Relaxed structures: Fm-3m LiCl(100) on P21/c La2SiO5(100)

4 cells of LiCl(100) on 1 of La2SiO5(100), with [01-1] along [001]; the film is strained by +4.4% and −2.5% in the plane and −0.5% along its normal. The learned potential PET-MAD placed the film on the substrate, for up to three pairs of terminations. DFT then relaxed up to 6 Å on each side of the interface, with the rest of the substrate held and the rest of the film rigid, and the same atoms of each slab alone.

The interface (32 Cl, 24 La, 32 Li, 60 O and 12 Si atoms), relaxed in r2SCAN+rVV10:
160
Lattice="7.0117 0 0 0 7.5015 0 0 0 60.48" pbc="T T F"
O 6.694 1.685 7.835
O 3.188 2.057 7.825
O 5.381 4.184 7.784
La 3.077 4.416 7.803
La 6.583 6.833 7.802
O 1.875 7.061 7.782
Si 2.995 0.573 8.414
Si 6.502 3.172 8.419
O 0.812 4.177 8.451
O 4.316 7.069 8.451
O 2.751 0.82 10.057
O 6.256 2.931 10.062
O 3.131 4.634 10.054
O 6.638 6.611 10.054
La 0.793 4.695 10.938
La 4.298 6.557 10.936
La 0.518 1.007 11.181
La 4.025 2.742 11.184
O 5.261 0.927 12.066
O 1.755 2.817 12.067
O 5.526 4.762 12.135
O 2.02 6.491 12.135
O 0.614 0.531 13.647
O 4.12 3.22 13.647
Si 5.333 4.335 13.698
Si 1.827 6.917 13.698
O 3.093 0.281 14.276
O 6.598 3.47 14.276
La 5.428 1.155 14.494
La 1.922 2.596 14.494
O 1.589 5.646 14.653
O 5.095 5.607 14.653
O 0.286 1.856 16.284
O 3.792 1.895 16.284
La 6.964 4.905 16.444
La 3.458 6.347 16.444
O 2.288 4.032 16.661
O 5.793 7.221 16.661
Si 0.047 0.585 17.239
Si 3.553 3.166 17.239
O 4.766 4.281 17.29
O 1.26 6.971 17.29
O 6.862 0.994 18.816
O 3.356 2.757 18.816
O 0.116 4.699 18.872
O 3.622 6.553 18.872
La 4.862 4.686 19.764
La 1.357 6.566 19.764
La 4.567 0.935 19.967
La 1.062 2.816 19.967
O 2.303 0.948 20.86
O 5.808 2.802 20.86
O 2.568 4.744 20.915
O 6.074 6.508 20.915
O 4.664 0.531 22.441
O 1.158 3.22 22.441
Si 2.371 4.335 22.492
Si 5.877 6.917 22.492
O 0.131 0.281 23.07
O 3.637 3.47 23.07
La 2.466 1.155 23.288
La 5.972 2.596 23.288
O 2.132 5.607 23.447
O 5.638 5.646 23.447
O 0.83 1.895 25.078
O 4.335 1.856 25.078
La 4.002 4.905 25.237
La 0.496 6.347 25.237
O 6.337 4.032 25.455
O 2.831 7.221 25.455
Si 4.097 0.585 26.033
Si 0.591 3.166 26.033
O 1.804 4.281 26.084
O 5.31 6.971 26.084
O 3.902 1 27.609
O 0.396 2.75 27.609
O 4.176 4.673 27.663
O 0.67 6.579 27.663
La 1.899 4.73 28.535
La 5.405 6.522 28.535
La 1.619 0.937 28.81
La 5.125 2.813 28.81
O 6.317 0.892 29.683
O 2.81 2.858 29.683
O 6.679 4.691 29.718
O 3.173 6.561 29.717
O 1.619 0.414 31.233
O 5.123 3.337 31.233
Si 6.466 4.303 31.32
Si 2.96 6.947 31.32
O 4.079 0.53 31.835
O 0.572 3.216 31.835
La 6.404 0.776 31.986
La 2.897 2.972 31.985
O 2.864 5.575 32.167
O 6.373 5.674 32.168
Li 6.564 5.273 33.972
Li 3.056 5.974 33.971
Cl 1.647 0.61 34.44
Cl 5.154 3.131 34.438
Cl 1.644 4.156 34.883
Cl 5.149 7.087 34.884
Li 3.744 1.419 35.211
Li 0.238 2.323 35.212
Li 5.226 7.329 37.449
Cl 3.413 1.864 37.474
Cl 6.918 1.875 37.475
Li 1.721 3.913 37.45
Li 5.146 3.815 37.586
Cl 3.424 5.64 37.559
Cl 6.93 5.6 37.559
Li 1.64 7.427 37.585
Li 3.42 1.869 40.039
Li 6.926 1.869 40.039
Cl 1.667 3.744 40.039
Cl 5.173 3.744 40.039
Li 3.42 5.62 40.039
Li 6.926 5.62 40.039
Cl 1.667 7.495 40.039
Cl 5.173 7.495 40.039
Cl 3.42 1.869 42.567
Cl 6.926 1.869 42.567
Li 1.667 3.744 42.567
Li 5.173 3.744 42.567
Cl 3.42 5.62 42.567
Cl 6.926 5.62 42.567
Li 1.667 7.495 42.567
Li 5.173 7.495 42.567
Li 3.42 1.869 45.094
Li 6.926 1.869 45.094
Cl 1.667 3.744 45.094
Cl 5.173 3.744 45.094
Li 3.42 5.62 45.094
Li 6.926 5.62 45.094
Cl 1.667 7.495 45.094
Cl 5.173 7.495 45.094
Cl 3.42 1.869 47.621
Cl 6.926 1.869 47.621
Li 1.667 3.744 47.621
Li 5.173 3.744 47.621
Cl 3.42 5.62 47.621
Cl 6.926 5.62 47.621
Li 1.667 7.495 47.621
Li 5.173 7.495 47.621
Cl 1.667 3.741 50.12
Cl 5.173 3.741 50.12
Cl 1.667 7.492 50.12
Cl 5.173 7.492 50.12
Li 3.43 1.876 50.186
Li 6.936 1.876 50.186
Li 3.43 5.626 50.186
Li 6.936 5.626 50.186
Li 1.669 3.748 52.536
Li 5.175 3.748 52.536
Li 1.669 7.499 52.536
Li 5.175 7.499 52.536
Cl 3.422 1.866 52.71
Cl 6.928 1.866 52.71
Cl 3.422 5.617 52.71
Cl 6.928 5.617 52.71

The strained slab of Fm-3m LiCl(100) alone (32 Cl and 32 Li atoms), relaxed in r2SCAN+rVV10:
64
Lattice="7.0117 0 0 0 7.5015 0 0 0 32" pbc="T T F"
Cl 1.655 3.732 7.123
Cl 5.162 3.743 7.122
Cl 1.649 7.488 7.12
Cl 5.154 7.499 7.123
Li 3.44 1.876 7.304
Li 6.944 1.876 7.303
Li 3.399 5.618 7.301
Li 6.905 5.635 7.3
Li 1.652 3.743 9.638
Li 5.157 3.748 9.633
Li 1.649 7.497 9.633
Li 5.156 7.5 9.638
Cl 3.406 1.866 9.711
Cl 6.91 1.866 9.711
Cl 3.404 5.617 9.708
Cl 6.91 5.616 9.708
Li 3.405 1.869 12.21
Li 6.911 1.869 12.21
Cl 1.652 3.744 12.21
Cl 5.158 3.744 12.21
Li 3.405 5.619 12.21
Li 6.911 5.619 12.21
Cl 1.652 7.495 12.21
Cl 5.158 7.495 12.21
Cl 3.405 1.869 14.737
Cl 6.911 1.869 14.737
Li 1.652 3.744 14.737
Li 5.158 3.744 14.737
Cl 3.405 5.619 14.737
Cl 6.911 5.619 14.737
Li 1.652 7.495 14.737
Li 5.158 7.495 14.737
Li 3.405 1.869 17.265
Li 6.911 1.869 17.265
Cl 1.652 3.744 17.265
Cl 5.158 3.744 17.265
Li 3.405 5.619 17.265
Li 6.911 5.619 17.265
Cl 1.652 7.495 17.265
Cl 5.158 7.495 17.265
Cl 3.405 1.869 19.792
Cl 6.911 1.869 19.792
Li 1.652 3.744 19.792
Li 5.158 3.744 19.792
Cl 3.405 5.619 19.792
Cl 6.911 5.619 19.792
Li 1.652 7.495 19.792
Li 5.158 7.495 19.792
Cl 1.652 3.74 22.291
Cl 5.157 3.74 22.291
Cl 1.652 7.491 22.291
Cl 5.157 7.491 22.291
Li 3.415 1.875 22.357
Li 6.921 1.875 22.357
Li 3.415 5.626 22.357
Li 6.921 5.626 22.357
Li 1.654 3.748 24.707
Li 5.16 3.748 24.707
Li 1.654 7.498 24.707
Li 5.16 7.498 24.707
Cl 3.407 1.865 24.88
Cl 6.913 1.865 24.88
Cl 3.407 5.616 24.88
Cl 6.913 5.616 24.88
